Relaxed structures from a DFT study of these cases:
- tricarbonyl(trimethylenemethane)ruthenium adsorbed on a full inhibitor layer of butanal (bound by butanal → C4H7O* + ½ H2; 5.9 per nm²) on bare Mo(110)
- the reaction Ru(tmm)(CO)3 → C7H5O3Ru* + H* (by C-H scission; Ru(tmm)(CO)3 = tricarbonyl(trimethylenemethane)ruthenium) at a full inhibitor layer of butanal (bound by butanal → C4H7O* + ½ H2; 5.9 per nm²) on bare Mo(110)
- the reaction [C4H7O]* + Ru(tmm)(CO)3 → [C4H7O]Ru(tmm)(CO)2* + CO (Ru(tmm)(CO)3 = tricarbonyl(trimethylenemethane)ruthenium) at a full inhibitor layer of butanal (bound by butanal → C4H7O* + ½ H2; 5.9 per nm²) on bare Mo(110)
- tricarbonyl(trimethylenemethane)ruthenium adsorbed on a full inhibitor layer of butanal (bound by butanal → C4H7O* + ½ H2; 5.9 per nm²), less one molecule per cell, on bare Mo(110)
- the reaction Ru(tmm)(CO)3 → Ru(tmm)(CO)2* + CO* (Ru(tmm)(CO)3 = tricarbonyl(trimethylenemethane)ruthenium) at a full inhibitor layer of butanal (bound by butanal → C4H7O* + ½ H2; 5.9 per nm²), less one molecule per cell, on bare Mo(110)
- the reaction Ru(tmm)(CO)3 → C7H5O3Ru* + H* (by C-H scission; Ru(tmm)(CO)3 = tricarbonyl(trimethylenemethane)ruthenium) at a full inhibitor layer of butanal (bound by butanal → C4H7O* + ½ H2; 5.9 per nm²), less one molecule per cell, on bare Mo(110)
- the reaction [C4H7O]* + Ru(tmm)(CO)3 → [C4H7O]Ru(tmm)(CO)2* + CO (Ru(tmm)(CO)3 = tricarbonyl(trimethylenemethane)ruthenium) at a full inhibitor layer of butanal (bound by butanal → C4H7O* + ½ H2; 5.9 per nm²), less one molecule per cell, on bare Mo(110)

They can include metastable forms and reference structures, such as a clean host or a free molecule. Learned potentials proposed many of the starting structures, and made any amorphous part.

A slab (C39H62Mo88O11Ru), relaxed in r2SCAN+rVV10 with the first 44 atoms held:
201
Lattice="12.9631 0 0 -6.1003 11.8623 0 0 0 30" pbc="T T F"
Mo 6.482 0 6
Mo 9.15 0.539 6
Mo 11.819 1.078 6
Mo 1.525 1.618 6
Mo 4.194 2.157 6
Mo 6.863 2.696 6
Mo 9.532 3.235 6
Mo -0.762 3.774 6
Mo 1.906 4.314 6
Mo 4.575 4.853 6
Mo 7.244 5.392 6
Mo -3.05 5.931 6
Mo -0.381 6.47 6
Mo 2.288 7.01 6
Mo 4.957 7.549 6
Mo 7.625 8.088 6
Mo -2.669 8.627 6
Mo 0 9.166 6
Mo 2.669 9.706 6
Mo 5.338 10.245 6
Mo -4.957 10.784 6
Mo -2.288 11.323 6
Mo 0 0 8.223
Mo 2.669 0.539 8.223
Mo 5.338 1.078 8.223
Mo 8.007 1.618 8.223
Mo 10.676 2.157 8.223
Mo 0.381 2.696 8.223
Mo 3.05 3.235 8.223
Mo 5.719 3.774 8.223
Mo 8.388 4.314 8.223
Mo -1.906 4.853 8.223
Mo 0.763 5.392 8.223
Mo 3.431 5.931 8.223
Mo 6.1 6.47 8.223
Mo 8.769 7.01 8.223
Mo -1.525 7.549 8.223
Mo 1.144 8.088 8.223
Mo 3.813 8.627 8.223
Mo 6.482 9.166 8.223
Mo -3.813 9.706 8.223
Mo -1.144 10.245 8.223
Mo 1.525 10.784 8.223
Mo 4.194 11.323 8.223
Mo 11.813 1.055 10.434
Mo 4.191 2.183 10.43
Mo 9.544 3.233 10.416
Mo -0.725 3.744 10.391
Mo 1.904 4.312 10.449
Mo -3.042 5.918 10.429
Mo -0.372 6.465 10.378
Mo 2.316 7.008 10.419
Mo 7.6 8.11 10.427
Mo 5.293 10.233 10.441
Mo -4.963 10.773 10.412
Mo -2.303 11.344 10.435
Mo 9.097 0.524 10.509
Mo 1.541 1.639 10.474
Mo 6.883 2.719 10.529
Mo 4.599 4.824 10.5
Mo 7.252 5.385 10.522
Mo 4.961 7.54 10.452
Mo -2.675 8.65 10.484
Mo 0.015 9.179 10.497
Mo 2.688 9.716 10.511
Mo 0.356 11.855 10.51
Mo 2.686 0.534 12.537
Mo 10.707 2.154 12.504
Mo -1.81 4.813 12.526
Mo 3.379 6.044 12.535
Mo 1.084 8.022 12.543
Mo 12.914 0.044 12.577
Mo 5.295 1.072 12.576
Mo 0.799 5.319 12.574
Mo 8.722 7.066 12.611
Mo -1.45 7.457 12.633
Mo 6.44 9.109 12.578
Mo -3.785 9.721 12.636
Mo 7.999 1.666 12.689
Mo 0.363 2.612 12.659
Mo 6.176 6.495 12.69
Mo 4.232 11.367 12.728
Mo 3.061 3.265 12.779
Mo 5.566 3.843 12.758
Mo 8.57 4.308 12.792
Mo 3.769 8.609 12.773
Mo -1.279 10.252 12.769
Mo 1.539 10.716 12.822
C -2.668 6.355 13.93
O 1.362 3.866 14.145
C -0.495 8.709 14.068
O 7.525 0.428 14.292
O 10.457 0.977 14.272
O 10.124 5.063 14.311
O 6.129 5.179 14.322
O -4.097 8.527 14.307
O 0.779 9.112 14.324
O 3.211 10.239 14.251
O 3.37 7.132 14.374
C 11.627 0.289 14.542
O 4.32 3.249 14.479
C 6.27 0.86 14.636
C -0.122 1.102 14.56
C 7.462 4.929 14.635
C 7.656 9.129 14.593
C 6.501 8.276 14.72
H -0.626 10.772 14.749
C -0.932 11.83 14.67
H -0.435 2.143 14.777
H 6.878 2.983 14.786
C 7.811 3.532 14.798
H 6.832 7.235 14.81
H -4.533 11.714 14.909
H 1.412 6.724 14.992
H 7.917 5.676 15.289
C 2.445 6.861 15.335
Ru -2.062 8.017 15.31
H 7.743 9.965 15.28
H 5.4 11.397 15.318
C 1.034 0.658 15.432
H 6.271 1.654 15.375
H 3.778 1.322 15.544
H 1.744 1.484 15.46
C 1.194 3.791 15.517
H 3.932 5.005 15.52
C 3.053 10.708 15.548
C 4.305 3.995 15.626
H -0.859 4.212 15.58
H -2.809 11.509 15.607
H 3.309 11.754 15.633
C 4.14 0.312 15.728
H 4.559 8.347 15.672
H 8.9 1.993 15.792
H 9.696 3.544 15.846
C 8.722 3.063 15.917
C 5.586 8.62 15.878
H 2.11 3.54 16.042
H 5.579 9.702 16.027
C 0.03 3.936 16.144
C -2.143 6.589 16.433
H -0.315 9.69 16.395
H 2.288 9.016 16.539
C 2.772 6.715 16.62
H -3.134 10.053 16.628
C 2.572 10.057 16.598
H 5.084 2.501 16.839
C 4.72 3.516 16.8
C -0.67 8.742 16.794
C 0.74 0.21 16.863
H 3.807 6.875 16.898
H 6.923 11.218 16.903
H 6.086 6.85 17.029
H 0.178 8.107 17.029
C -2.95 9.037 16.972
C 4.662 0.22 17.167
H 11.46 1.997 17.224
O -2.23 5.712 17.179
C 6.064 7.937 17.157
H 5.645 0.686 17.274
C 8.114 3.315 17.295
H 0.815 6.294 17.339
H 0.295 1.012 17.446
H 7.144 2.824 17.388
H 7.074 8.258 17.421
H -3.865 8.587 17.358
H -4.434 11.771 17.359
H 7.966 4.383 17.476
H -1.338 11.06 17.515
C -0.114 3.651 17.61
C 1.845 6.281 17.701
H 2.369 11.86 17.716
H 3.976 0.728 17.849
C -1.738 8.864 17.812
C -1.355 2.815 17.932
H 10.726 3.446 17.892
H 2.056 5.231 17.936
C 2.438 10.782 17.904
H 0.795 3.153 17.962
H 4.299 5.253 17.965
H 5.409 8.167 18.001
H 8.755 2.925 18.088
C 4.737 4.265 18.093
H -0.195 4.583 18.177
H 5.776 4.431 18.4
H 1.495 10.491 18.383
H 4.542 10.861 18.42
H 1.717 8.136 18.837
H 11.676 2.391 18.936
C 3.602 10.52 18.863
H 2.981 3.306 18.953
C 1.987 7.089 18.988
C -1.67 8.572 19.113
H 3.705 9.455 19.079
C 4.021 3.512 19.216
H 3.019 7.06 19.35
H 4.507 2.554 19.413
H -0.728 8.31 19.58
H -2.559 8.566 19.734
H 1.346 6.685 19.773
H 3.46 11.045 19.81
H 4.029 4.088 20.143

A slab (C39H62Mo88O11Ru), relaxed in r2SCAN+rVV10 with the first 44 atoms held:
201
Lattice="12.9631 0 0 -6.1003 11.8623 0 0 0 30" pbc="T T F"
Mo 6.482 0 6
Mo 9.15 0.539 6
Mo 11.819 1.078 6
Mo 1.525 1.618 6
Mo 4.194 2.157 6
Mo 6.863 2.696 6
Mo 9.532 3.235 6
Mo -0.762 3.774 6
Mo 1.906 4.314 6
Mo 4.575 4.853 6
Mo 7.244 5.392 6
Mo -3.05 5.931 6
Mo -0.381 6.47 6
Mo 2.288 7.01 6
Mo 4.957 7.549 6
Mo 7.625 8.088 6
Mo -2.669 8.627 6
Mo 0 9.166 6
Mo 2.669 9.706 6
Mo 5.338 10.245 6
Mo -4.957 10.784 6
Mo -2.288 11.323 6
Mo 0 0 8.223
Mo 2.669 0.539 8.223
Mo 5.338 1.078 8.223
Mo 8.007 1.618 8.223
Mo 10.676 2.157 8.223
Mo 0.381 2.696 8.223
Mo 3.05 3.235 8.223
Mo 5.719 3.774 8.223
Mo 8.388 4.314 8.223
Mo -1.906 4.853 8.223
Mo 0.763 5.392 8.223
Mo 3.431 5.931 8.223
Mo 6.1 6.47 8.223
Mo 8.769 7.01 8.223
Mo -1.525 7.549 8.223
Mo 1.144 8.088 8.223
Mo 3.813 8.627 8.223
Mo 6.482 9.166 8.223
Mo -3.813 9.706 8.223
Mo -1.144 10.245 8.223
Mo 1.525 10.784 8.223
Mo 4.194 11.323 8.223
Mo 11.811 1.064 10.443
Mo 4.206 2.159 10.445
Mo 9.542 3.23 10.419
Mo -0.726 3.733 10.394
Mo 1.901 4.312 10.42
Mo 9.914 5.916 10.433
Mo -0.385 6.467 10.398
Mo 2.311 7.011 10.435
Mo 7.593 8.116 10.418
Mo 5.294 10.235 10.439
Mo -4.957 10.787 10.403
Mo -2.304 11.35 10.422
Mo 9.112 0.518 10.524
Mo 1.537 1.638 10.458
Mo 4.597 4.839 10.492
Mo 7.251 5.385 10.507
Mo 4.96 7.539 10.466
Mo -2.672 8.647 10.475
Mo 0.016 9.167 10.461
Mo 2.674 9.717 10.515
Mo 0.367 11.856 10.491
Mo 6.881 2.7 10.559
Mo 12.917 0.044 12.549
Mo 2.706 0.508 12.507
Mo -1.811 4.781 12.49
Mo 8.693 7.071 12.524
Mo 10.693 2.124 12.56
Mo 5.597 3.827 12.644
Mo 0.833 5.347 12.57
Mo 3.362 5.998 12.564
Mo 1.054 8.028 12.578
Mo 6.453 9.126 12.589
Mo -1.227 10.254 12.605
Mo 5.308 0.98 12.714
Mo 7.983 1.725 12.684
Mo 0.388 2.629 12.656
Mo 3.025 3.295 12.687
Mo 6.197 6.472 12.723
Mo -1.471 7.489 12.744
Mo 3.804 8.631 12.739
Mo -3.809 9.708 12.659
Mo 4.217 11.379 12.737
Mo 1.487 10.714 12.845
Mo 8.543 4.283 12.852
C -2.704 6.243 13.76
C -0.454 8.945 14.11
O 6.962 0.507 14.167
O 4.516 2.627 14.151
O 1.362 3.896 14.151
O 3.211 10.198 14.213
O 6.027 5.075 14.31
O 10.058 5.076 14.34
O 3.771 7.078 14.307
O -4.011 8.488 14.302
O 0.861 9.172 14.338
O 10.557 0.885 14.37
C 11.791 0.281 14.546
C -0.002 1.152 14.526
C 7.746 9.15 14.513
H -0.375 2.184 14.725
C 7.359 4.832 14.651
H 6.993 7.23 14.701
C 6.594 8.262 14.669
C 7.79 3.48 14.921
H 6.95 2.789 14.973
H -4.43 11.76 15.06
H 7.827 9.955 15.238
H 1.904 1.595 15.349
H 7.796 5.615 15.271
Ru -2.056 8.674 15.252
H 5.697 11.335 15.274
C 1.162 0.798 15.434
C 3.067 6.715 15.418
H 1.996 6.922 15.378
C 7.417 0.512 15.469
H 8.495 0.61 15.508
C 4.495 2.971 15.486
C 1.169 3.96 15.517
H -0.82 4.641 15.506
C 3.381 10.284 15.586
H 4.818 3.99 15.658
H 9.671 3.824 15.941
H 4.094 11.04 15.872
H 4.873 8.161 16.002
C 5.893 8.52 15.988
C 8.721 3.328 16.117
H 2.048 3.651 16.073
C 0.034 4.331 16.107
H 5.834 9.6 16.133
H -2.521 11.071 16.127
H 2 8.857 16.223
H 3.809 1.154 16.282
H 8.958 2.278 16.276
H 4.728 5.985 16.432
C -2.332 7.239 16.351
H 5.6 0.303 16.472
C 4.149 2.165 16.485
C 3.659 6.174 16.488
C 2.767 9.558 16.507
H -0.062 9.996 16.458
C 6.67 0.427 16.561
C -2.802 10.134 16.614
C -0.7 9.199 16.837
C 0.786 0.61 16.9
H -3.859 10.115 16.883
O -2.468 6.321 17.044
H 6.932 11.658 17.032
H 6.71 6.814 17.054
C 6.684 7.903 17.142
H 7.722 8.251 17.154
H 0.332 1.519 17.294
H -0.099 8.4 17.278
H 7.022 3.62 17.449
C 8.074 3.911 17.38
H 8.12 5.002 17.378
H 1.662 0.374 17.502
H 11.545 2.563 17.63
C -0.119 4.321 17.597
C -1.862 9.652 17.637
H 10.71 4.098 17.84
H 2.659 4.784 17.757
C 2.966 5.835 17.768
H 8.322 0.252 17.877
C 7.277 0.561 17.926
C 4.35 2.579 17.909
H 4.499 3.66 17.941
H 2.036 6.406 17.854
H 0.784 3.899 18.045
H -0.196 5.351 17.965
C 3.117 9.618 17.959
H 5.209 10.221 17.991
C -1.348 3.553 18.086
H 6.235 8.141 18.11
H 4.096 11.58 18.061
H 7.308 1.622 18.191
H 5.292 2.148 18.261
H 8.581 3.569 18.285
H 3.377 8.597 18.257
C 4.247 10.548 18.387
H 2.213 9.846 18.53
H 2.276 2.53 18.586
H 0.385 10.611 18.847
H 3.192 1.067 18.945
C 3.257 2.157 18.884
H 4.777 5.48 18.919
C -2.15 9.362 18.915
C 3.843 6.041 19.003
C 0.451 11.679 19.039
H 5.523 0.165 19.149
H 4.118 7.086 19.147
H -1.312 3.428 19.17
H -3.115 9.613 19.341
H -1.445 8.833 19.547
H 4.329 10.561 19.475
H 3.475 2.531 19.885
H 3.328 5.703 19.904
H 0.961 11.831 19.992

A slab (C32H56Mo88O8), relaxed in r2SCAN+rVV10 with the first 44 atoms held:
184
Lattice="12.9631 0 0 -6.1003 11.8623 0 0 0 27.5" pbc="T T F"
Mo 6.482 0 6
Mo 9.15 0.539 6
Mo 11.819 1.078 6
Mo 1.525 1.618 6
Mo 4.194 2.157 6
Mo 6.863 2.696 6
Mo 9.532 3.235 6
Mo -0.762 3.774 6
Mo 1.906 4.314 6
Mo 4.575 4.853 6
Mo 7.244 5.392 6
Mo -3.05 5.931 6
Mo -0.381 6.47 6
Mo 2.288 7.01 6
Mo 4.957 7.549 6
Mo 7.625 8.088 6
Mo -2.669 8.627 6
Mo 0 9.166 6
Mo 2.669 9.706 6
Mo 5.338 10.245 6
Mo -4.957 10.784 6
Mo -2.288 11.323 6
Mo 0 0 8.223
Mo 2.669 0.539 8.223
Mo 5.338 1.078 8.223
Mo 8.007 1.618 8.223
Mo 10.676 2.157 8.223
Mo 0.381 2.696 8.223
Mo 3.05 3.235 8.223
Mo 5.719 3.774 8.223
Mo 8.388 4.314 8.223
Mo -1.906 4.853 8.223
Mo 0.763 5.392 8.223
Mo 3.431 5.931 8.223
Mo 6.1 6.47 8.223
Mo 8.769 7.01 8.223
Mo -1.525 7.549 8.223
Mo 1.144 8.088 8.223
Mo 3.813 8.627 8.223
Mo 6.482 9.166 8.223
Mo -3.813 9.706 8.223
Mo -1.144 10.245 8.223
Mo 1.525 10.784 8.223
Mo 4.194 11.323 8.223
Mo 4.189 2.162 10.426
Mo 9.548 3.209 10.395
Mo -0.756 3.78 10.445
Mo 1.879 4.31 10.435
Mo 9.9 5.913 10.441
Mo -0.391 6.486 10.427
Mo 2.297 7.023 10.444
Mo -2.662 8.617 10.447
Mo 0.017 9.177 10.436
Mo -4.951 10.774 10.41
Mo -2.297 11.319 10.449
Mo 6.474 0.003 10.457
Mo 9.128 0.529 10.508
Mo 11.82 1.066 10.457
Mo 1.525 1.63 10.465
Mo 6.861 2.694 10.539
Mo 4.585 4.861 10.495
Mo 7.246 5.39 10.491
Mo 4.969 7.565 10.465
Mo 7.624 8.081 10.493
Mo 2.682 9.731 10.476
Mo 5.331 10.235 10.46
Mo 2.691 0.47 12.523
Mo 10.707 2.198 12.536
Mo -1.893 4.827 12.549
Mo 3.359 5.981 12.527
Mo -1.47 7.51 12.549
Mo 1.068 8.038 12.528
Mo 12.94 0.041 12.609
Mo 7.97 1.728 12.648
Mo 5.617 3.841 12.633
Mo 0.816 5.354 12.62
Mo 8.801 6.95 12.624
Mo -1.132 10.211 12.551
Mo 5.228 1.079 12.676
Mo 0.394 2.625 12.7
Mo 3.062 3.252 12.697
Mo 8.519 4.291 12.653
Mo 3.807 8.657 12.673
Mo 6.596 9.129 12.682
Mo -3.781 9.656 12.695
Mo 1.48 10.73 12.664
Mo 4.252 11.357 12.72
Mo 6.09 6.579 12.83
O 6.837 0.476 14.064
O 3.11 10.214 14.149
O 4.611 2.651 14.184
O 1.417 3.899 14.156
O 4.226 6.986 14.172
O 10.433 0.925 14.288
O 6.298 5.023 14.264
O -3.701 8.259 14.296
C 11.646 0.307 14.548
C -0.116 1.151 14.585
C 7.643 4.806 14.599
C 8.107 8.982 14.577
H -0.47 2.206 14.714
C 8.045 3.405 14.737
C 6.839 8.246 14.757
H 7.178 2.755 14.892
H -1.233 10.896 14.901
H 7.073 7.189 14.95
H 8.024 5.516 15.339
C 3.667 6.513 15.332
H 2.58 6.579 15.343
H -4.662 9.761 15.319
H 5.469 11.412 15.325
C 0.575 11.842 15.333
H -0.255 5.468 15.367
H 1.805 1.356 15.52
C 4.755 2.819 15.537
C 1.262 4.049 15.512
C 3.13 10.201 15.518
H -4.934 11.601 15.561
C 0.882 0.788 15.675
H 9.578 2.227 15.705
H 9.879 3.946 15.715
H 1.932 8.526 15.715
C -0.45 11.055 15.657
C 9.089 3.194 15.823
H 5.24 3.752 15.802
H 6.035 9.876 15.887
H 7.466 0.263 16.023
C 0.375 4.887 16.044
H 5.038 8.448 15.954
C 6.07 8.787 15.957
H 3.681 11.028 15.953
H 3.903 1.002 16.118
H 1.947 3.442 16.099
H -1.908 8.788 16.227
C 2.514 9.277 16.244
H 5.431 5.947 16.296
C 4.384 1.919 16.445
C 4.352 6.019 16.364
H -0.208 8.385 16.4
C -1.03 8.937 16.862
C -0.698 10.427 16.984
C 0.336 1.026 17.082
H 12.379 0.458 17.245
H 0.102 2.082 17.234
C 8.448 3.28 17.209
H 7.656 2.53 17.31
C 6.741 8.411 17.279
H 7.762 8.801 17.331
H 7.991 4.259 17.381
H -1.957 5.495 17.368
H 6.801 7.326 17.397
H 3.54 4.444 17.545
C 0.168 5.079 17.51
H -1.549 10.928 17.467
C 3.695 5.528 17.614
H 0.164 10.587 17.638
H -1.578 3.808 17.703
H 2.697 5.963 17.7
C 2.606 9.169 17.73
H 1.052 0.722 17.848
H 0.44 6.107 17.785
H -1.237 8.499 17.842
C 4.728 2.056 17.893
C -1.283 4.836 17.921
H 9.176 3.106 18.005
H 3.159 8.25 17.967
H 5.499 1.311 18.138
H 5.193 3.031 18.065
H 0.838 4.42 18.073
H 6.187 8.806 18.135
H 1.604 9.011 18.147
H 4.308 10.472 18.084
H 2.748 11.283 18.227
C 3.278 10.346 18.425
H 2.745 2.565 18.633
H 3.133 0.85 18.733
C 3.548 1.854 18.84
H 5.509 5.378 18.795
C 4.512 5.819 18.87
H -1.429 5.018 18.988
H 4.645 6.892 19.024
H 3.302 10.195 19.504
H 4.028 5.405 19.757
H 3.854 1.979 19.881

A slab (C32H56Mo88O8), relaxed in r2SCAN+rVV10 with the first 44 atoms held:
184
Lattice="12.9631 0 0 -6.1003 11.8623 0 0 0 27.5" pbc="T T F"
Mo 6.482 0 6
Mo 9.15 0.539 6
Mo 11.819 1.078 6
Mo 1.525 1.618 6
Mo 4.194 2.157 6
Mo 6.863 2.696 6
Mo 9.532 3.235 6
Mo -0.762 3.774 6
Mo 1.906 4.314 6
Mo 4.575 4.853 6
Mo 7.244 5.392 6
Mo -3.05 5.931 6
Mo -0.381 6.47 6
Mo 2.288 7.01 6
Mo 4.957 7.549 6
Mo 7.625 8.088 6
Mo -2.669 8.627 6
Mo 0 9.166 6
Mo 2.669 9.706 6
Mo 5.338 10.245 6
Mo -4.957 10.784 6
Mo -2.288 11.323 6
Mo 0 0 8.223
Mo 2.669 0.539 8.223
Mo 5.338 1.078 8.223
Mo 8.007 1.618 8.223
Mo 10.676 2.157 8.223
Mo 0.381 2.696 8.223
Mo 3.05 3.235 8.223
Mo 5.719 3.774 8.223
Mo 8.388 4.314 8.223
Mo -1.906 4.853 8.223
Mo 0.763 5.392 8.223
Mo 3.431 5.931 8.223
Mo 6.1 6.47 8.223
Mo 8.769 7.01 8.223
Mo -1.525 7.549 8.223
Mo 1.144 8.088 8.223
Mo 3.813 8.627 8.223
Mo 6.482 9.166 8.223
Mo -3.813 9.706 8.223
Mo -1.144 10.245 8.223
Mo 1.525 10.784 8.223
Mo 4.194 11.323 8.223
Mo 1.523 1.593 10.427
Mo 4.18 2.167 10.43
Mo 9.543 3.229 10.382
Mo 9.899 5.91 10.423
Mo 2.295 7.027 10.441
Mo -2.651 8.616 10.444
Mo 0.004 9.188 10.405
Mo -4.96 10.765 10.41
Mo 6.473 0.001 10.467
Mo 9.131 0.521 10.491
Mo 11.82 1.069 10.455
Mo 6.866 2.689 10.51
Mo -0.753 3.77 10.468
Mo 1.902 4.312 10.474
Mo 4.602 4.852 10.492
Mo 7.25 5.389 10.497
Mo -0.378 6.46 10.473
Mo 4.961 7.555 10.493
Mo 7.64 8.096 10.462
Mo 2.677 9.723 10.468
Mo 5.323 10.23 10.458
Mo -2.304 11.318 10.456
Mo 2.665 0.533 12.539
Mo 10.632 2.148 12.529
Mo -1.509 7.536 12.508
Mo -0.026 0.083 12.591
Mo 7.965 1.756 12.624
Mo 2.965 3.157 12.577
Mo -1.915 4.755 12.642
Mo 3.425 5.95 12.614
Mo 8.828 6.999 12.631
Mo 1.136 8.032 12.606
Mo -1.15 10.201 12.591
Mo 5.261 1.074 12.702
Mo 0.409 2.68 12.737
Mo 5.573 3.815 12.705
Mo 8.531 4.315 12.681
Mo 0.763 5.434 12.681
Mo 6.257 6.535 12.693
Mo 3.769 8.574 12.719
Mo 6.54 9.106 12.652
Mo -3.828 9.652 12.691
Mo 1.518 10.734 12.666
Mo 4.251 11.361 12.734
O 7.097 0.46 14.05
O 3.864 4.338 14.062
O -0.356 4.33 14.163
O 10.474 0.929 14.303
O 6.278 5.101 14.273
O 3.592 7.211 14.34
O 3.068 10.46 14.254
O -3.834 8.349 14.356
C 11.683 0.293 14.529
H -0.503 10.465 14.479
C -0.109 1.18 14.582
C 7.595 4.769 14.614
C 1.163 6.96 14.616
C 2.352 7.787 14.579
C 7.927 8.996 14.609
C -1.114 11.441 14.589
C 5.899 0.671 14.73
H 6.829 2.854 14.664
C 7.821 3.327 14.68
C 6.699 8.197 14.716
H -0.527 2.182 14.774
H 1.447 5.902 14.798
H 6.985 7.142 14.83
H 2.411 8.594 15.301
H -2.949 10.594 15.294
H 5.54 11.388 15.3
C 3.863 4.389 15.433
H 8.029 5.416 15.379
H -0.105 8.507 15.362
H -4.932 9.79 15.353
H -4.79 11.706 15.449
H 1.761 1.527 15.514
C -0.182 4.254 15.52
H -0.818 6.92 15.476
C 0.919 0.842 15.644
H 5.966 1.314 15.605
H 3.665 2.353 15.633
C 0.122 7.465 15.608
C 3.05 10.744 15.582
H 8.787 1.708 15.709
H 4.787 8.313 15.739
C -2.179 11.282 15.65
H 3.433 0.38 15.813
C 8.622 2.778 15.847
H 0.814 3.914 15.807
H 3.982 5.396 15.817
H 9.619 3.226 15.884
C 5.828 8.58 15.908
H 1.003 10.505 15.933
H -2.089 4.907 16.048
H 5.862 9.667 16.037
H 4.021 10.961 16.004
C 3.733 3.293 16.174
C -1.126 4.55 16.411
C 1.972 10.732 16.365
H -1.162 9.79 16.866
C -1.635 10.767 16.983
C 0.408 0.922 17.08
H 6.846 2.63 17.09
H 6.283 6.817 17.076
C 0.608 7.378 17.053
H 12.53 0.243 17.249
C 7.87 3.01 17.16
C 6.328 7.905 17.185
H 1.473 8.027 17.209
H 0.066 1.931 17.316
H 0.91 6.358 17.298
H 7.795 4.074 17.402
H 7.368 8.173 17.392
H -0.895 11.453 17.401
C 3.689 3.252 17.666
H -2.445 10.658 17.709
H 1.195 0.655 17.791
H -0.17 7.681 17.758
C 2.005 11.065 17.824
H 9.931 0.373 17.87
C -0.91 4.455 17.886
H 7.443 0.063 17.997
H 8.356 2.504 17.997
H 4.464 2.56 18.024
H 2.741 2.791 17.977
H 3.069 5.298 18.05
H 0.105 4.091 18.08
H 4.815 5.053 18.1
H 5.725 8.181 18.053
H 11.007 2.568 18.177
H -0.959 5.459 18.323
H 4.063 10.533 18.282
C 3.853 4.6 18.352
H 1.551 10.243 18.394
C 3.382 11.383 18.388
H 10.026 3.997 18.487
C 11.025 3.577 18.595
H 3.806 4.491 19.436
H 3.317 11.632 19.448
H -1.717 3.503 19.662
